Relaxed structures: P4/nmm BaHfN2(001) on Pm-3m KMgF3(100)

1 cell of BaHfN2(001) on 1 of KMgF3(100), with [010] along [010]; the film is strained by −4.2% and −4.2% in the plane and +5.7% along its normal. The learned potential PET-MAD placed the film on the substrate, for up to three pairs of terminations. DFT then relaxed up to 6 Å on each side of the interface, with the rest of the substrate held and the rest of the film rigid, and the same atoms of each slab alone.

The interface (6 Ba, 15 F, 6 Hf, 5 K, 5 Mg and 12 N atoms), relaxed in r2SCAN+rVV10:
49
Lattice="3.95 0 0 0 3.95 0 0 0 57.6" pbc="T T F"
F 1.971 1.975 6.868
K 3.949 3.949 6.943
Mg 1.972 1.975 8.847
F 1.974 0 8.864
F 3.948 1.975 8.862
F 1.973 1.975 10.84
K 3.947 3.946 10.851
F 1.975 0 12.826
F 0 1.975 12.826
Mg 1.975 1.975 12.826
K 0 0 14.801
F 1.975 1.975 14.801
F 1.975 0 16.776
F 0 1.975 16.776
Mg 1.975 1.975 16.776
K 0 0 18.751
F 1.975 1.975 18.751
F 1.974 0 20.73
Mg 1.974 1.975 20.741
F 3.949 1.975 20.73
F 1.973 1.975 22.731
K 3.948 3.949 22.666
F 1.972 0 24.641
F 3.947 1.975 24.641
Mg 1.972 1.975 24.782
Ba 3.948 3.949 26.672
N 1.972 1.976 26.979
Hf 1.972 1.976 28.968
N 1.972 0.001 29.757
N 3.947 1.976 29.757
Hf 3.946 0.001 30.546
N 3.945 0.002 32.545
Ba 1.971 1.976 32.867
Ba 3.946 0.002 35.469
N 1.972 1.976 35.793
Hf 1.972 1.976 37.795
N 1.972 0.001 38.584
N 3.947 1.975 38.582
Hf 3.946 0.001 39.373
N 3.945 0.002 41.374
Ba 1.971 1.976 41.696
Ba 3.946 0.002 44.297
N 1.972 1.976 44.621
Hf 1.973 1.975 46.625
N 3.949 1.973 47.404
N 1.973 3.948 47.404
Hf 3.945 3.947 48.212
N 3.939 3.942 50.206
Ba 1.973 1.971 50.732

The strained slab of P4/nmm BaHfN2(001) alone (6 Ba, 6 Hf and 12 N atoms), relaxed in r2SCAN+rVV10:
24
Lattice="3.95 0 0 0 3.95 0 0 0 38.4" pbc="T T F"
Ba 3.95 0.007 7.177
N 1.969 1.98 7.591
Hf 1.97 1.981 9.585
N 1.97 0.006 10.377
N 3.945 1.981 10.377
Hf 3.945 0.006 11.163
N 3.945 0.007 13.163
Ba 1.971 1.982 13.485
Ba 3.946 0.007 16.087
N 1.971 1.981 16.411
Hf 1.971 1.981 18.413
N 1.971 0.006 19.202
N 3.946 1.98 19.2
Hf 3.946 0.006 19.99
N 3.945 0.007 21.991
Ba 1.971 1.982 22.314
Ba 3.946 0.007 24.915
N 1.971 1.981 25.239
Hf 1.972 1.98 27.242
N 1.972 0.004 28.021
N 3.948 1.978 28.021
Hf 3.944 0.002 28.83
N 3.938 3.947 30.824
Ba 1.972 1.976 31.35

The interface (6 Ba, 15 F, 6 Hf, 5 K, 5 Mg and 12 N atoms), relaxed in r2SCAN+rVV10:
49
Lattice="3.95 0 0 0 3.95 0 0 0 60.48" pbc="T T F"
F 3.947 1.976 7.858
F 1.966 3.95 7.858
Mg 1.971 1.976 7.968
F 1.974 1.975 9.907
K 3.947 3.949 9.852
F 1.971 0.001 11.88
Mg 1.976 1.976 11.888
F 3.948 1.975 11.879
K 0 0 13.868
F 1.975 1.975 13.868
F 1.975 0 15.843
F 0 1.975 15.843
Mg 1.975 1.975 15.843
K 0 0 17.818
F 1.975 1.975 17.818
F 1.975 0 19.793
F 0 1.975 19.793
Mg 1.975 1.975 19.793
K 0.002 0 21.777
F 1.977 1.975 21.782
F 1.979 0 23.767
F 0.004 1.975 23.767
Mg 1.979 1.975 23.774
K 0.006 0.001 25.729
F 1.98 1.976 25.759
Ba 1.989 1.976 28.454
N 0.015 0.001 28.792
Hf 0.016 0.002 30.789
N 1.991 0.002 31.579
N 0.017 1.976 31.579
Hf 1.992 1.977 32.368
N 1.992 1.977 34.368
Ba 0.018 0.001 34.69
Ba 1.993 1.976 37.292
N 0.018 0.001 37.616
Hf 0.018 0.001 39.618
N 1.993 0 40.404
N 0.018 1.976 40.407
Hf 1.993 1.976 41.195
N 1.992 1.977 43.196
Ba 0.018 0.001 43.519
Ba 1.993 1.976 46.12
N 0.018 0.001 46.444
Hf 0.019 3.95 48.448
N 0.019 1.973 49.227
N 1.995 3.947 49.226
Hf 1.991 1.972 50.035
N 1.985 1.967 52.029
Ba 0.02 3.946 52.555
